Relaxed structures from a DFT study of the recoil ejection of F from the surface of initially bare TiN(100), then modified (N replaced by 3 F: 2.8 per nm²)

They can include metastable forms, forms that only their symmetry keeps from distorting, and reference structures, such as a clean host or a free molecule. Many lattices were held, and may come from another functional. Learned potentials proposed many of the starting structures, and made any amorphous part.

A slab (6 F, 30 N and 32 Ti atoms), relaxed in r2SCAN with the first 32 atoms held:
68
Lattice="8.4487 0 0 0 8.4487 0 0 0 22.5" pbc="T T F"
N 0 0 2
Ti 2.112 0 2
N 4.224 0 2
Ti 6.337 0 2
Ti 0 2.112 2
N 2.112 2.112 2
Ti 4.224 2.112 2
N 6.337 2.112 2
N 0 4.224 2
Ti 2.112 4.224 2
N 4.224 4.224 2
Ti 6.337 4.224 2
Ti 0 6.337 2
N 2.112 6.337 2
Ti 4.224 6.337 2
N 6.337 6.337 2
Ti 0 0 4.112
N 2.112 0 4.112
Ti 4.224 0 4.112
N 6.337 0 4.112
N 0 2.112 4.112
Ti 2.112 2.112 4.112
N 4.224 2.112 4.112
Ti 6.337 2.112 4.112
Ti 0 4.224 4.112
N 2.112 4.224 4.112
Ti 4.224 4.224 4.112
N 6.337 4.224 4.112
N 0 6.337 4.112
Ti 2.112 6.337 4.112
N 4.224 6.337 4.112
Ti 6.337 6.337 4.112
Ti 4.238 2.17 6.115
Ti 6.263 4.216 6.108
N 4.241 4.211 6.211
Ti 2.134 0.006 6.281
N 4.208 0.014 6.305
N 2.136 2.111 6.272
N 6.314 2.133 6.317
Ti 8.433 2.113 6.303
Ti 2.208 4.218 6.287
N 8.44 4.228 6.274
N 2.114 6.332 6.258
Ti 4.242 6.262 6.299
N 6.337 6.312 6.301
Ti 8.423 6.338 6.265
N 0.005 8.447 6.274
Ti 6.311 0.009 6.363
Ti 1.955 2.143 8.289
Ti 0.105 4.274 8.265
Ti 2.123 6.298 8.266
N 4.208 6.428 8.342
N 2.129 0.007 8.423
N 6.304 0.03 8.384
Ti 6.504 2.021 8.423
F 4.222 2.087 8.365
N 2.007 4.199 8.367
F 6.358 4.196 8.404
N 0.005 6.284 8.411
Ti 6.3 6.464 8.429
Ti 4.126 8.319 8.428
Ti 0.038 8.414 8.406
N 0.007 2.145 8.466
Ti 6.34 8.446 10.335
F 4.374 0.095 10.468
F 6.29 1.988 10.455
F 6.295 6.484 10.505
F 8.268 8.444 10.536
